Relaxed crystal structures

Lu2Fe4GeSiC2 (Amm2), relaxed in r2SCAN:
{"group": "Amm2", "cell": {"a": 7.025, "b": 3.537, "c": 10.755}, "sites": [["Lu", "2a", 0, 0, 0.538], ["Lu", "2b", 0.5, 0, 0.4605], ["Fe", "4c", 0.1922, 0, 0.8343], ["Fe", "4c", 0.2994, 0, 0.1619], ["Si", "2a", 0, 0, 0.2623], ["Ge", "2b", 0.5, 0, 0.7359], ["C", "4c", 0.2477, 0, -0.0023]]}

ScFe2GeC (Cmcm), relaxed in r2SCAN:
{"group": "Cmcm", "cell": {"a": 3.405, "b": 10.88, "c": 7.049}, "sites": [["Sc", "4c", 0, 0.5308, 0.25], ["Fe", "8f", 0, 0.8398, 0.0504], ["Ge", "4c", 0, 0.2587, 0.25], ["C", "4a", 0, 0, 0]]}

ScFe2GeC (Cmcm), relaxed in PBEsol:
{"group": "Cmcm", "cell": {"a": 3.575, "b": 10.285, "c": 6.749}, "sites": [["Sc", "4c", 0, 0.5424, 0.25], ["Fe", "8f", 0, 0.8369, 0.0597], ["Ge", "4c", 0, 0.2637, 0.25], ["C", "4a", 0, 0, 0]]}

Lu3Fe6Ge2SiC3 (Cmcm), relaxed in r2SCAN:
{"group": "Cmcm", "cell": {"a": 10.558, "b": 10.786, "c": 7.076}, "sites": [["Lu", "4c", 0, 0.5363, 0.25], ["Lu", "8g", 0.3333, 0.5379, 0.25], ["Fe", "8f", 0, 0.8362, 0.0482], ["Fe", "16h", 0.3368, 0.8367, 0.0543], ["Si", "4c", 0, 0.2634, 0.25], ["Ge", "8g", 0.3332, 0.2634, 0.25], ["C", "4a", 0, 0, 0], ["C", "8e", 0.3336, 0, 0]]}

Lu2Fe4GeSiC2 (Pmma), relaxed in r2SCAN:
{"group": "Pmma", "cell": {"a": 7.057, "b": 3.514, "c": 10.745}, "sites": [["Lu", "2e", 0.25, 0, 0.5365], ["Lu", "2f", 0.25, 0.5, 0.0392], ["Fe", "4i", 0.048, 0, 0.8357], ["Fe", "4j", 0.0571, 0.5, 0.3362], ["Si", "2e", 0.25, 0, 0.2645], ["Ge", "2f", 0.25, 0.5, 0.7628], ["C", "2a", 0, 0, 0], ["C", "2d", 0, 0.5, 0.5]]}

Lu2Fe4GeSiC2 (Cm), relaxed in r2SCAN:
{"group": "Cm", "cell": {"a": 11.911, "b": 2.988, "c": 7.971, "beta": 107.49}, "sites": [["Lu", "2a", 0, 0, 0], ["Lu", "2a", 0.2453, 0, 0.6102], ["Fe", "2a", 0.5244, 0, 0.6702], ["Fe", "2a", 0.5322, 0, 0.3491], ["Fe", "2a", 0.7018, 0, 0.9195], ["Fe", "2a", 0.7068, 0, 0.2658], ["Ge", "2a", 0.3311, 0, 0.1396], ["Si", "2a", 0.9032, 0, 0.4549], ["C", "2a", 0.1147, 0, 0.7942], ["C", "2a", 0.1192, 0, 0.306]]}
